Relaxed structures from a DFT study of interstitial H near the interface of SiO2 on the polar faces of 4H-SiC

They can include metastable forms and reference structures, such as a clean host or a free molecule. Learned potentials proposed many of the starting structures, and made any amorphous part.

A periodic cell (C91H9O63Si120, charge -1), relaxed in r2SCAN:
283
Lattice="11.0972 0 0 -0.4268 11.089 0 -0.8096 0.6209 25.9901" pbc="T T T"
C 4.069 4.626 0.566
C 3.169 7.619 0.624
C 7.962 1.041 0.737
C 4.932 1.636 0.65
C 0.968 5.301 0.737
C 6.156 6.861 0.705
C 8.274 9.026 0.698
C 10.853 0.107 0.765
C 1.891 2.382 0.764
C 10.016 3.047 0.789
C 7.035 3.89 0.78
C 9.184 6.067 0.805
C 0.183 8.287 0.802
C 5.305 9.814 0.778
C 2.32 10.559 0.757
Si 3.63 2.899 1.248
Si 2.756 5.846 1.172
Si 6.595 2.176 1.343
Si 5.739 5.128 1.303
Si 7.851 7.319 1.343
Si 4.875 8.082 1.323
Si 1.898 8.814 1.334
Si 7.034 10.32 1.261
Si 1.462 0.66 1.373
Si 0.608 3.578 1.381
Si 8.741 4.317 1.381
Si -0.225 6.584 1.433
Si 9.983 9.496 1.37
Si 4.035 11.044 1.353
Si 9.636 1.362 1.49
C 2.749 5.843 3.134
C 6.596 2.15 3.236
C 3.621 2.892 3.177
C 5.735 5.111 3.207
C 7.877 7.318 3.232
C 4.878 8.071 3.215
C 1.906 8.803 3.229
C 7.035 10.31 3.188
C 4.036 11.034 3.239
C 1.47 0.666 3.259
C 9.604 1.385 3.329
C 0.621 3.606 3.265
C 8.738 4.356 3.26
C -0.222 6.571 3.29
C 10 9.518 3.257
Si 5.312 3.386 3.843
Si 2.342 4.124 3.822
Si 4.45 6.339 3.821
Si 1.498 7.071 3.849
Si 6.592 8.569 3.829
Si 6.172 0.427 3.855
Si 3.186 1.175 3.856
Si 0.212 1.893 3.916
Si 8.301 2.631 3.884
Si 10.447 4.842 3.887
Si 7.441 5.593 3.853
Si 9.582 7.803 3.884
Si 3.608 9.305 3.859
Si 0.62 10.024 3.873
Si 8.727 10.748 3.892
C 5.316 3.379 5.747
C 2.345 4.124 5.737
C 7.447 5.595 5.748
C 4.456 6.342 5.73
C 1.494 7.073 5.748
C 6.592 8.564 5.734
C 6.172 0.416 5.753
C 3.186 1.169 5.762
C 0.203 1.895 5.794
C 8.3 2.631 5.769
C 10.446 4.848 5.769
C 9.586 7.807 5.77
C 3.609 9.302 5.758
C 0.623 10.028 5.772
C 8.726 10.753 5.777
Si 1.484 0.666 6.401
Si 9.581 1.394 6.383
Si 6.589 2.136 6.376
Si 3.616 2.891 6.385
Si 0.642 3.627 6.379
Si 8.731 4.36 6.371
Si 5.733 5.111 6.359
Si 2.765 5.843 6.38
Si -0.214 6.578 6.37
Si 7.867 7.327 6.362
Si 4.887 8.066 6.368
Si 1.909 8.797 6.387
Si 10.013 9.531 6.396
Si 7.017 10.276 6.393
Si 4.04 11.024 6.388
C 8.734 4.358 8.25
C 5.73 5.113 8.245
C -0.21 6.583 8.247
C 7.865 7.333 8.24
C 1.482 0.67 8.293
C 9.58 1.391 8.258
C 6.585 2.127 8.261
C 3.617 2.885 8.286
C 0.647 3.628 8.259
C 2.762 5.843 8.28
C 4.89 8.065 8.266
C 1.91 8.799 8.279
C 10.014 9.536 8.283
C 7.018 10.28 8.287
C 4.039 11.021 8.287
Si 6.996 3.859 8.84
Si 9.165 6.115 8.83
Si 7.878 0.918 8.917
Si 4.887 1.651 8.94
Si 1.913 2.401 8.924
Si 10.041 3.107 8.852
Si 4.038 4.609 8.917
Si 1.055 5.348 8.911
Si 6.167 6.833 8.891
Si 3.192 7.568 8.916
Si 0.201 8.302 8.903
Si 8.3 9.047 8.906
Si 5.312 9.785 8.924
Si 2.336 10.524 8.918
Si -0.661 11.267 8.91
C 10.052 3.095 10.712
C 6.988 3.85 10.691
C 9.165 6.121 10.679
C 7.882 0.924 10.829
C 1.911 2.41 10.829
C 4.042 4.61 10.823
C 1.054 5.345 10.819
C 6.169 6.832 10.789
C 3.197 7.572 10.82
C 0.197 8.297 10.794
C 8.299 9.046 10.801
C 5.314 9.786 10.829
C 2.332 10.526 10.807
C -0.664 11.275 10.802
C 4.885 1.65 10.869
Si 8.735 4.355 11.109
Si 1.477 0.676 11.414
Si 5.774 5.094 11.396
Si -0.254 6.562 11.404
Si 7.885 7.3 11.397
Si 1.901 8.801 11.425
Si 10.017 9.544 11.403
Si 7.024 10.28 11.447
Si 9.59 1.427 11.459
Si 6.61 2.166 11.457
Si 3.606 2.9 11.501
Si 0.605 3.622 11.456
Si 2.769 5.848 11.451
Si 4.904 8.063 11.471
Si 4.027 10.999 11.489
C 8.742 4.34 12.833
C 1.481 0.677 13.269
C 5.819 5.082 13.275
C 2.789 5.864 13.347
C -0.282 6.535 13.306
C 7.904 7.272 13.293
C 1.882 8.798 13.298
C 10.02 9.559 13.272
C 7.025 10.28 13.334
C 9.588 1.453 13.437
C 6.623 2.18 13.388
C 0.567 3.624 13.401
C 4.921 8.057 13.413
C 4.026 10.981 13.414
C 3.588 2.918 13.457
Si 7.64 5.438 13.811
Si 8.36 2.88 13.893
Si 10.2 4.792 13.859
Si 4.556 6.3 13.93
Si 1.427 7.072 13.9
Si 9.599 7.817 13.862
Si 0.621 10.046 13.893
Si 8.733 10.777 13.941
Si 6.178 0.431 13.977
Si 3.166 1.147 13.973
Si 0.232 1.875 13.998
Si 5.349 3.415 13.972
Si 2.254 4.197 14.018
Si 6.665 8.528 13.975
Si 3.557 9.215 14.05
C 8.725 4.407 15.159
H 1.269 7.144 15.346
O 9.538 7.951 15.492
O 0.669 10.214 15.536
O 6.101 0.447 15.591
O 2.957 1.024 15.602
O 5.503 3.63 15.6
O 2.002 4.496 15.614
O 4.788 6.167 15.556
O 6.99 8.567 15.606
O 8.738 10.52 15.571
O 0.438 1.663 15.656
O 3.315 8.936 15.663
Si 1.53 0.543 16.238
H 8.706 4.447 16.245
Si 8.487 9.012 16.151
Si 5.17 4.917 16.536
H 10.398 1.775 17.091
Si 2.366 5.122 17.073
O 2.422 6.743 17.098
Si 3.064 8.237 17.132
Si 6.241 0.755 17.163
O 7.451 1.8 17.364
O 3.851 4.575 17.398
O 4.884 1.444 17.721
O 6.264 5.283 17.655
O 8.752 8.969 17.714
O 4.533 8.184 17.79
O 1.21 11.481 17.831
O 10.006 1.516 17.935
O 6.091 10.401 17.862
O 2.078 9.099 18.082
O 1.397 4.484 18.177
Si 8.633 2.193 18.407
O 8.767 3.816 18.479
Si 5.571 9.071 18.642
O 8.947 6.514 18.734
Si 8.383 8.014 18.967
O 6.768 8.068 19.046
Si 1.468 10.319 18.967
Si 4.505 2.22 19.103
O 2.928 2.533 19.142
Si 5.877 5.039 19.262
O 5.427 3.495 19.381
Si 1.81 3.645 19.535
Si 8.732 5.086 19.498
H 4.856 5.962 19.736
O 0.054 10.021 19.673
O 8.211 1.549 19.828
O 4.848 9.577 19.976
O 0.465 2.951 20.107
O 7.239 5.186 20.127
O 2.502 10.664 20.187
O 4.936 1.19 20.267
O 8.998 8.667 20.294
O 2.405 4.637 20.629
O 9.833 4.897 20.642
Si 4.06 10.79 20.673
Si 10.078 9.734 20.855
Si 8.743 1.279 21.33
Si -0.384 3.685 21.309
O 9.284 11.059 21.343
O 1.077 6.787 21.711
O 9.615 2.565 21.788
H 3.382 6.098 21.947
Si 2.026 5.45 22.072
O -0.28 9.044 22.11
O 7.4 1.027 22.249
O 4.572 10.718 22.21
O 0.636 4.324 22.369
Si 0.202 7.632 22.735
Si 5.663 11.578 23.068
O 9.966 6.795 23.197
O 5.232 1.595 23.847
O 2.281 5.48 23.81
O 8.829 4.465 24.11
O 1.098 7.965 24.063
O 4.099 3.729 24.241
O 9.764 2.027 24.333
O 5.019 5.991 24.349
O 3.937 8.22 24.275
O 6.66 8.249 24.285
O 2.399 10.125 24.341
O 8.719 10.363 24.343
O 6.184 10.675 24.296
O 0.005 11.241 24.339
O 2.626 1.589 24.372
Si 9.596 5.886 24.463
Si 4.072 2.231 24.745
Si 3.594 5.186 24.653
Si 5.298 7.51 24.818
Si 2.427 8.557 24.751
Si 7.314 9.668 24.829
Si 1.506 11.324 24.9
Si 9.636 11.62 24.888
Si 8.802 3.127 25.046
O 7.445 2.149 25.332
O -0.121 5.663 25.314
O 8.543 6.774 25.348
H 1.012 3.03 25.657
H 6.239 4.508 25.675
H -0.642 8.854 25.697
H 4.461 10.446 25.675

A periodic cell (C91H9O63Si120, charge -1), relaxed in r2SCAN:
283
Lattice="11.0972 0 0 -0.4268 11.089 0 -0.8096 0.6209 25.9901" pbc="T T T"
C 4.095 4.646 0.556
C 3.192 7.631 0.627
C 7.978 1.049 0.739
C 4.952 1.638 0.658
C 0.99 5.308 0.726
C 6.179 6.878 0.714
C 8.294 9.042 0.7
C 10.872 0.123 0.761
C 1.91 2.394 0.762
C 10.032 3.057 0.787
C 7.053 3.899 0.787
C 9.204 6.075 0.808
C 0.201 8.298 0.8
C 5.321 9.825 0.787
C 2.336 10.569 0.759
Si 3.652 2.911 1.24
Si 2.777 5.859 1.168
Si 6.612 2.184 1.347
Si 5.761 5.142 1.307
Si 7.874 7.332 1.346
Si 4.893 8.093 1.33
Si 1.916 8.824 1.332
Si 7.049 10.331 1.267
Si 1.481 0.672 1.372
Si 0.625 3.588 1.377
Si 8.758 4.326 1.384
Si -0.206 6.593 1.427
Si 10.002 9.51 1.367
Si 4.05 11.051 1.36
Si 9.652 1.373 1.49
C 2.764 5.852 3.132
C 6.61 2.159 3.239
C 3.636 2.904 3.172
C 5.75 5.122 3.208
C 7.894 7.328 3.234
C 4.892 8.08 3.22
C 1.92 8.813 3.229
C 7.048 10.319 3.192
C 4.049 11.042 3.244
C 1.484 0.677 3.258
C 9.617 1.395 3.329
C 0.635 3.616 3.262
C 8.753 4.365 3.262
C -0.206 6.58 3.286
C 10.015 9.53 3.255
Si 5.326 3.395 3.843
Si 2.356 4.133 3.818
Si 4.463 6.349 3.822
Si 1.512 7.08 3.847
Si 6.606 8.578 3.832
Si 6.185 0.436 3.857
Si 3.2 1.186 3.855
Si 0.225 1.903 3.915
Si 8.314 2.641 3.885
Si 10.461 4.852 3.886
Si 7.456 5.604 3.854
Si 9.598 7.812 3.882
Si 3.62 9.313 3.861
Si 0.634 10.034 3.872
Si 8.741 10.758 3.892
C 5.325 3.388 5.746
C 2.354 4.132 5.734
C 7.456 5.604 5.748
C 4.465 6.351 5.73
C 1.504 7.081 5.747
C 6.602 8.572 5.736
C 6.181 0.424 5.754
C 3.195 1.179 5.761
C 0.212 1.904 5.792
C 8.309 2.639 5.769
C 10.455 4.857 5.768
C 9.596 7.815 5.768
C 3.618 9.31 5.759
C 0.632 10.037 5.771
C 8.735 10.762 5.777
Si 1.492 0.675 6.399
Si 9.59 1.402 6.383
Si 6.597 2.145 6.376
Si 3.624 2.899 6.383
Si 0.65 3.636 6.377
Si 8.739 4.369 6.37
Si 5.742 5.119 6.359
Si 2.773 5.852 6.379
Si -0.206 6.586 6.368
Si 7.877 7.336 6.361
Si 4.896 8.074 6.368
Si 1.917 8.806 6.385
Si 10.021 9.539 6.395
Si 7.026 10.285 6.393
Si 4.048 11.032 6.387
C 8.738 4.366 8.249
C 5.735 5.12 8.244
C -0.206 6.591 8.246
C 7.87 7.341 8.239
C 1.486 0.678 8.29
C 9.584 1.399 8.257
C 6.59 2.135 8.26
C 3.622 2.893 8.284
C 0.651 3.636 8.257
C 2.767 5.85 8.278
C 4.895 8.073 8.265
C 1.913 8.806 8.277
C 10.018 9.544 8.282
C 7.022 10.288 8.287
C 4.043 11.028 8.286
Si 10.044 3.114 8.85
Si 6.999 3.866 8.839
Si 9.169 6.122 8.829
Si 7.881 0.926 8.917
Si 4.891 1.659 8.938
Si 1.917 2.409 8.921
Si 4.042 4.617 8.915
Si 1.058 5.355 8.907
Si 6.171 6.84 8.89
Si 3.196 7.576 8.913
Si 0.204 8.309 8.901
Si 8.303 9.055 8.906
Si 5.316 9.792 8.922
Si 2.338 10.531 8.914
Si -0.658 11.274 8.908
C 10.05 3.102 10.71
C 6.987 3.856 10.691
C 9.164 6.127 10.678
C 7.88 0.93 10.829
C 1.911 2.416 10.825
C 4.042 4.617 10.82
C 1.053 5.351 10.814
C 6.169 6.838 10.788
C 3.196 7.579 10.816
C 0.196 8.304 10.792
C 8.298 9.053 10.802
C 5.313 9.792 10.828
C 2.33 10.532 10.802
C -0.666 11.281 10.8
C 4.885 1.656 10.867
Si 8.733 4.361 11.109
Si 1.475 0.683 11.409
Si 0.603 3.628 11.448
Si 5.773 5.1 11.396
Si 2.767 5.855 11.444
Si -0.256 6.569 11.401
Si 7.884 7.306 11.396
Si 1.899 8.808 11.421
Si 10.015 9.55 11.403
Si 7.021 10.288 11.449
Si 9.588 1.432 11.458
Si 6.608 2.171 11.458
Si 3.605 2.906 11.495
Si 4.902 8.068 11.468
Si 4.023 11.004 11.484
C 8.736 4.344 12.833
C 1.475 0.683 13.263
C 5.814 5.087 13.277
C 2.783 5.87 13.337
C -0.288 6.54 13.302
C 7.899 7.277 13.292
C 1.875 8.804 13.294
C 10.014 9.565 13.272
C 7.017 10.287 13.339
C 9.583 1.457 13.437
C 6.617 2.183 13.393
C 3.583 2.924 13.45
C 0.561 3.629 13.388
C 4.915 8.061 13.41
C 4.016 10.985 13.404
Si 7.635 5.443 13.811
Si 8.354 2.884 13.894
Si 10.197 4.797 13.855
Si 4.547 6.304 13.926
Si 1.421 7.078 13.893
Si 9.594 7.822 13.861
Si 0.616 10.054 13.891
Si 8.726 10.782 13.945
Si 6.161 0.435 13.979
Si 3.159 1.152 13.966
Si 0.227 1.882 13.991
Si 5.341 3.42 13.971
Si 2.246 4.202 14.002
Si 6.657 8.532 13.972
Si 3.55 9.218 14.045
C 8.722 4.411 15.159
H 1.263 7.154 15.338
O 9.53 7.953 15.491
O 0.661 10.227 15.534
O 6.026 0.449 15.59
O 2.95 1.032 15.595
O 0.435 1.681 15.648
O 5.482 3.633 15.602
O 1.981 4.503 15.591
O 4.758 6.167 15.554
O 6.977 8.565 15.604
O 8.726 10.518 15.575
O 3.31 8.929 15.657
Si 1.522 0.559 16.232
H 8.705 4.45 16.246
Si 8.473 9.009 16.15
Si 5.13 4.916 16.535
H 10.384 1.858 17.083
Si 2.326 5.117 17.056
O 2.39 6.738 17.093
Si 3.042 8.229 17.122
Si 6.161 0.753 17.164
O 7.389 1.781 17.339
O 3.809 4.565 17.393
O 6.208 5.29 17.667
O 8.721 8.949 17.716
O 4.816 1.451 17.751
O 4.501 8.161 17.799
O 1.203 11.503 17.827
O 9.972 1.542 17.896
O 6.02 10.398 17.854
O 1.335 4.462 18.129
O 2.055 9.106 18.055
Si 8.57 2.139 18.39
O 8.648 3.759 18.532
Si 5.528 9.067 18.646
O 8.872 6.467 18.697
Si 1.436 10.317 18.943
Si 8.345 7.979 18.956
Si 4.444 2.231 19.14
O 6.734 8.079 19.06
O 2.886 2.613 19.229
Si 5.802 5.042 19.265
O 5.399 3.488 19.399
Si 8.629 5.065 19.501
Si 1.755 3.744 19.553
O 0.008 10.005 19.612
H 4.756 5.947 19.727
O 8.176 1.372 19.761
O 4.8 9.573 19.979
O 7.148 5.226 20.142
O 0.433 3.01 20.154
O 2.448 10.649 20.183
O 4.871 1.184 20.293
O 9.007 8.577 20.285
O 2.244 4.885 20.554
O 9.711 4.87 20.659
Si 4.002 10.777 20.681
Si 10.095 9.643 20.829
Si 8.682 1.131 21.277
Si -0.554 3.626 21.306
O 9.272 10.947 21.351
O 9.483 2.465 21.716
O 1.174 6.565 21.88
O -0.164 8.926 22.004
O 7.342 0.897 22.189
Si 1.831 4.993 22.225
O 4.497 10.679 22.224
H 2.636 3.751 22.461
O 0.323 4.228 22.507
Si 0.281 7.544 22.742
Si 5.614 11.525 23.059
O 9.982 6.803 23.203
O 2.515 5.667 23.692
O 5.228 1.585 23.824
O 8.819 4.476 24.115
O 1.111 7.993 24.083
O 9.783 2.048 24.321
O 4.199 3.749 24.318
O 3.975 8.227 24.284
O 6.709 8.262 24.29
O 8.722 10.401 24.335
O 6.163 10.663 24.305
O 0.025 11.25 24.335
O 2.641 1.611 24.386
O 5.126 6.012 24.355
O 2.432 10.138 24.351
Si 9.616 5.883 24.458
Si 3.698 5.22 24.652
Si 4.096 2.235 24.752
Si 5.346 7.537 24.83
Si 2.456 8.564 24.752
Si 7.331 9.693 24.832
Si 1.528 11.335 24.901
Si 9.658 11.644 24.882
Si 8.811 3.135 25.044
O 7.46 2.149 25.331
O -0.083 5.651 25.297
O 8.582 6.78 25.355
H 1.026 3.032 25.655
H 6.262 4.515 25.682
H -0.622 8.865 25.694
H 4.472 10.454 25.685

A periodic cell (C91H9O63Si120, charge +1), relaxed in r2SCAN:
283
Lattice="11.0972 0 0 -0.4268 11.089 0 -0.8096 0.6209 25.9901" pbc="T T T"
C 4.049 4.641 0.506
C 4.923 1.647 0.622
C 3.161 7.629 0.625
C 7.948 1.049 0.732
C 1.876 2.386 0.744
C 0.965 5.309 0.725
C 6.153 6.864 0.694
C 8.263 9.034 0.694
C 2.307 10.562 0.736
C 10.834 0.121 0.753
C 10.001 3.063 0.775
C 7.023 3.897 0.768
C 9.174 6.075 0.812
C 0.174 8.294 0.788
C 5.291 9.821 0.77
Si 3.613 2.895 1.234
Si 2.743 5.852 1.191
Si 6.586 2.182 1.345
Si 5.736 5.135 1.303
Si 4.881 8.092 1.341
Si 1.879 8.83 1.343
Si 7.024 10.329 1.271
Si 4.023 11.052 1.349
Si 1.445 0.666 1.37
Si 0.595 3.581 1.378
Si 8.728 4.325 1.391
Si -0.235 6.592 1.436
Si 7.849 7.33 1.355
Si 9.97 9.508 1.372
Si 9.62 1.374 1.493
C 2.745 5.849 3.124
C 1.461 0.672 3.247
C 6.585 2.157 3.227
C 3.613 2.902 3.154
C 5.721 5.116 3.192
C 7.869 7.324 3.231
C 4.872 8.076 3.212
C 1.898 8.81 3.222
C 9.993 9.526 3.25
C 7.026 10.317 3.185
C 4.026 11.042 3.225
C 9.594 1.394 3.323
C 0.612 3.615 3.252
C 8.728 4.362 3.258
C -0.228 6.578 3.283
Si 5.303 3.39 3.844
Si 2.333 4.127 3.822
Si 4.444 6.346 3.829
Si 6.587 8.577 3.84
Si 6.163 0.434 3.859
Si 3.177 1.182 3.854
Si 0.203 1.9 3.917
Si 8.29 2.637 3.89
Si 10.438 4.848 3.892
Si 7.433 5.599 3.858
Si 1.488 7.078 3.854
Si 9.575 7.811 3.89
Si 3.6 9.314 3.863
Si 0.61 10.032 3.878
Si 8.719 10.757 3.897
C 6.164 0.421 5.748
C 5.308 3.384 5.74
C 2.338 4.129 5.729
C 7.437 5.6 5.744
C 4.449 6.347 5.726
C 1.489 7.077 5.744
C 6.585 8.569 5.734
C 3.179 1.176 5.753
C 0.197 1.901 5.789
C 8.292 2.635 5.767
C 10.438 4.853 5.766
C 9.58 7.811 5.768
C 3.603 9.308 5.753
C 0.617 10.033 5.769
C 8.72 10.759 5.774
Si 1.477 0.673 6.405
Si 9.575 1.399 6.389
Si 6.581 2.141 6.381
Si 3.608 2.896 6.389
Si 0.635 3.632 6.384
Si 8.723 4.364 6.377
Si 5.726 5.114 6.366
Si 2.758 5.848 6.386
Si -0.221 6.582 6.376
Si 7.861 7.331 6.368
Si 4.88 8.071 6.375
Si 1.903 8.803 6.392
Si 10.006 9.536 6.402
Si 7.011 10.282 6.398
Si 4.032 11.03 6.392
C 5.724 5.115 8.246
C -0.215 6.586 8.249
C 7.86 7.336 8.241
C 1.477 0.674 8.292
C 9.575 1.396 8.259
C 6.579 2.131 8.261
C 3.611 2.89 8.285
C 0.642 3.632 8.26
C 8.729 4.362 8.251
C 2.757 5.846 8.281
C 4.884 8.068 8.267
C 1.905 8.801 8.28
C 10.009 9.54 8.284
C 7.012 10.284 8.287
C 4.032 11.025 8.287
Si 6.991 3.862 8.845
Si 9.161 6.118 8.836
Si 7.872 0.922 8.922
Si 4.881 1.656 8.944
Si 1.908 2.405 8.93
Si 10.037 3.111 8.858
Si 4.032 4.612 8.924
Si 1.051 5.35 8.918
Si 6.162 6.835 8.896
Si 3.187 7.57 8.923
Si 0.196 8.305 8.909
Si 8.295 9.05 8.911
Si 5.307 9.788 8.928
Si 2.329 10.527 8.922
Si -0.666 11.27 8.915
C 10.051 3.098 10.719
C 6.985 3.851 10.696
C 9.162 6.122 10.684
C 7.878 0.925 10.832
C 1.907 2.412 10.836
C 4.038 4.613 10.83
C 1.051 5.346 10.827
C 6.166 6.833 10.793
C 3.193 7.571 10.829
C 0.194 8.299 10.799
C 8.296 9.048 10.804
C 5.31 9.787 10.831
C 2.326 10.527 10.809
C -0.668 11.277 10.806
C 4.88 1.653 10.873
Si 8.732 4.357 11.117
Si 1.472 0.678 11.421
Si 5.771 5.095 11.402
Si -0.257 6.564 11.41
Si 7.882 7.302 11.402
Si 1.897 8.802 11.431
Si 10.014 9.546 11.41
Si 9.587 1.428 11.464
Si 6.606 2.166 11.461
Si 3.601 2.904 11.508
Si 0.604 3.625 11.468
Si 2.764 5.847 11.466
Si 4.902 8.063 11.475
Si 7.021 10.281 11.451
Si 4.022 11 11.487
C 8.74 4.34 12.841
C 1.478 0.679 13.279
C 5.816 5.081 13.284
C -0.283 6.536 13.314
C 7.902 7.273 13.3
C 1.881 8.798 13.308
C 10.018 9.56 13.281
C 7.024 10.279 13.34
C 9.585 1.454 13.445
C 6.621 2.176 13.396
C 0.567 3.628 13.424
C 2.784 5.86 13.374
C 4.921 8.055 13.419
C 4.021 10.981 13.409
C 3.585 2.922 13.472
Si 7.637 5.44 13.815
Si 8.357 2.88 13.898
Si 10.196 4.795 13.869
Si 4.556 6.299 13.938
Si 1.422 7.074 13.913
Si 9.598 7.816 13.865
Si 0.62 10.046 13.901
Si 8.731 10.779 13.947
Si 6.171 0.425 13.972
Si 3.167 1.149 13.972
Si 0.227 1.876 14.006
Si 5.349 3.412 13.975
Si 6.665 8.528 13.981
Si 3.56 9.217 14.046
Si 2.25 4.196 14.055
C 8.72 4.408 15.166
H 1.265 7.147 15.362
O 9.542 7.948 15.499
O 0.679 10.213 15.55
O 6.06 0.409 15.591
O 2.966 1.032 15.606
O 5.514 3.62 15.61
O 4.792 6.162 15.572
O 6.992 8.566 15.618
O 8.737 10.522 15.584
O 0.432 1.661 15.671
O 2.003 4.477 15.678
O 3.343 8.939 15.669
Si 8.491 9.01 16.149
Si 1.54 0.549 16.229
H 8.7 4.45 16.252
Si 5.194 4.911 16.533
Si 6.232 0.728 17.147
H 10.407 1.719 17.097
Si 2.413 5.13 17.11
O 2.453 6.746 17.121
Si 3.097 8.24 17.125
O 7.456 1.771 17.306
O 3.891 4.565 17.432
O 6.286 5.277 17.666
O 8.764 8.954 17.721
O 4.898 1.437 17.752
O 4.554 8.172 17.816
O 1.235 11.51 17.833
O 6.094 10.396 17.888
O 10.024 1.508 17.962
O 2.106 9.103 18.078
O 1.517 4.575 18.348
Si 8.61 2.128 18.377
O 8.731 3.748 18.533
O 8.96 6.462 18.705
Si 5.594 9.06 18.662
Si 8.408 7.971 18.947
Si 1.499 10.332 18.935
Si 4.577 2.199 19.145
O 6.8 8.066 19.086
O 3.006 2.563 19.275
Si 5.89 5.032 19.258
O 5.492 3.477 19.423
Si 8.705 5.058 19.484
Si 1.897 3.658 19.636
H 4.844 5.93 19.74
O 0.084 10.025 19.655
O 8.153 1.414 19.764
O 4.872 9.548 20.015
O 7.236 5.217 20.146
O 0.538 2.97 20.191
O 2.516 10.67 20.174
O 4.992 1.157 20.303
O 9.105 8.542 20.288
O 9.809 4.848 20.65
Si 4.066 10.764 20.68
Si -0.991 9.695 20.8
O 2.469 4.585 20.895
Si 8.654 1.136 21.264
Si -0.528 3.559 21.272
O 9.245 10.956 21.317
O 9.515 2.441 21.714
O 1.019 6.623 21.698
Si 1.629 5.17 22.131
O -0.178 9.034 22.078
O 7.345 0.91 22.207
O 4.487 10.685 22.249
O 0.404 4.163 22.495
Si 0.15 7.593 22.645
Si 5.61 11.538 23.066
O 9.96 6.805 23.201
O 2.441 5.573 23.542
O 5.241 1.627 23.815
H 1.752 6.725 23.887
O 1.312 7.697 23.945
O 8.821 4.476 24.092
O 3.974 3.702 24.157
O 2.643 1.529 24.33
O 9.738 2.056 24.306
O 5.029 6.003 24.291
O 3.964 8.233 24.271
O 6.678 8.251 24.268
O 2.209 10.053 24.253
O 8.683 10.395 24.322
O 6.129 10.661 24.312
O -0.042 11.281 24.312
Si 9.571 5.883 24.48
Si 3.661 5.17 24.64
Si 4.064 2.209 24.728
Si 5.335 7.515 24.826
Si 2.499 8.599 24.812
Si 7.297 9.686 24.834
Si 1.45 11.322 24.89
Si 9.594 11.652 24.882
Si 8.775 3.136 25.044
O 7.43 2.15 25.323
O -0.088 5.714 25.267
O 8.535 6.775 25.349
H 0.984 3.017 25.638
H 6.252 4.506 25.664
H -0.672 8.875 25.682
H 4.47 10.455 25.667
